Relaxed structures: Mn4Co3Ni

In Mn4Co3Ni, every Ni atom was replaced by Fe, Pd or Pt. Each began in the structure of Mn4Co3Ni, and the atoms and the lattice relaxed within its symmetry.

Mn4Co3Ni (P4/mmm), spin-polarized, relaxed in LDA (our DFT code):
{"group": "P4/mmm", "cell": {"a": 2.797, "c": 11.091}, "sites": [["Co", "1c", 0.5, 0.5, 0], ["Co", "2h", 0.5, 0.5, 0.2482], ["Mn", "2g", 0, 0, 0.124], ["Mn", "2g", 0, 0, 0.3725], ["Ni", "1d", 0.5, 0.5, 0.5]]}

Mn4Co3Fe (P4/mmm), spin-polarized, relaxed in LDA (our DFT code):
{"group": "P4/mmm", "cell": {"a": 2.764, "c": 11.075}, "sites": [["Co", "1c", 0.5, 0.5, 0], ["Co", "2h", 0.5, 0.5, 0.2512], ["Fe", "1d", 0.5, 0.5, 0.5], ["Mn", "2g", 0, 0, 0.1258], ["Mn", "2g", 0, 0, 0.3776]]}

Mn4Co3Fe (P4/mmm), spin-polarized, relaxed in r2SCAN (our DFT code) (doubtful):
{"group": "P4/mmm", "cell": {"a": 2.855, "c": 11.411}, "sites": [["Co", "1c", 0.5, 0.5, 0], ["Co", "2h", 0.5, 0.5, 0.2484], ["Fe", "1d", 0.5, 0.5, 0.5], ["Mn", "2g", 0, 0, 0.1238], ["Mn", "2g", 0, 0, 0.372]]}

Mn4Co3Pd (P4/mmm), spin-polarized, relaxed in LDA (our DFT code) (doubtful: it relaxed to a cell whose proportions differ from the given one's by over 8%):
{"group": "P4/mmm", "cell": {"a": 2.725, "c": 12.181}, "sites": [["Co", "1c", 0.5, 0.5, 0], ["Co", "2h", 0.5, 0.5, 0.2306], ["Mn", "2g", 0, 0, 0.1166], ["Mn", "2g", 0, 0, 0.3522], ["Pd", "1d", 0.5, 0.5, 0.5]]}

Mn4Co3Pd (P4/mmm), spin-polarized, relaxed in r2SCAN (our DFT code):
{"group": "P4/mmm", "cell": {"a": 2.895, "c": 11.832}, "sites": [["Co", "1c", 0.5, 0.5, 0], ["Co", "2h", 0.5, 0.5, 0.2369], ["Mn", "2g", 0, 0, 0.1183], ["Mn", "2g", 0, 0, 0.3554], ["Pd", "1d", 0.5, 0.5, 0.5]]}

Mn4Co3Pt (P4/mmm), spin-polarized, relaxed in LDA (our DFT code):
{"group": "P4/mmm", "cell": {"a": 2.819, "c": 11.59}, "sites": [["Co", "1c", 0.5, 0.5, 0], ["Co", "2h", 0.5, 0.5, 0.2365], ["Mn", "2g", 0, 0, 0.1176], ["Mn", "2g", 0, 0, 0.3545], ["Pt", "1d", 0.5, 0.5, 0.5]]}

Mn4Co3Pt (P4/mmm), spin-polarized, relaxed in r2SCAN (our DFT code):
{"group": "P4/mmm", "cell": {"a": 2.898, "c": 11.795}, "sites": [["Co", "1c", 0.5, 0.5, 0], ["Co", "2h", 0.5, 0.5, 0.2379], ["Mn", "2g", 0, 0, 0.1185], ["Mn", "2g", 0, 0, 0.3563], ["Pt", "1d", 0.5, 0.5, 0.5]]}

Mn4Co3Pt (P4/mmm), held on the lattice of Mn4Co3Ni, spin-polarized, relaxed in PBEsol (VASP):
{"group": "P4/mmm", "cell": {"a": 2.831, "c": 11.267}, "sites": [["Co", "1c", 0.5, 0.5, 0], ["Co", "2h", 0.5, 0.5, 0.2384], ["Mn", "2g", 0, 0, 0.1182], ["Mn", "2g", 0, 0, 0.3559], ["Pt", "1d", 0.5, 0.5, 0.5]]}

Mn4Co3Pt (P4/mmm), held on the lattice of Mn4Co3Ni, spin-polarized, relaxed in LDA (our DFT code):
{"group": "P4/mmm", "cell": {"a": 2.797, "c": 11.089}, "sites": [["Co", "1c", 0.5, 0.5, 0], ["Co", "2h", 0.5, 0.5, 0.2376], ["Mn", "2g", 0, 0, 0.1179], ["Mn", "2g", 0, 0, 0.3546], ["Pt", "1d", 0.5, 0.5, 0.5]]}

Mn4Co3Pt (P4/mmm), held on the lattice of Mn4Co3Ni, spin-polarized, relaxed in r2SCAN (our DFT code):
{"group": "P4/mmm", "cell": {"a": 2.859, "c": 11.464}, "sites": [["Co", "1c", 0.5, 0.5, 0], ["Co", "2h", 0.5, 0.5, 0.2385], ["Mn", "2g", 0, 0, 0.1186], ["Mn", "2g", 0, 0, 0.3564], ["Pt", "1d", 0.5, 0.5, 0.5]]}
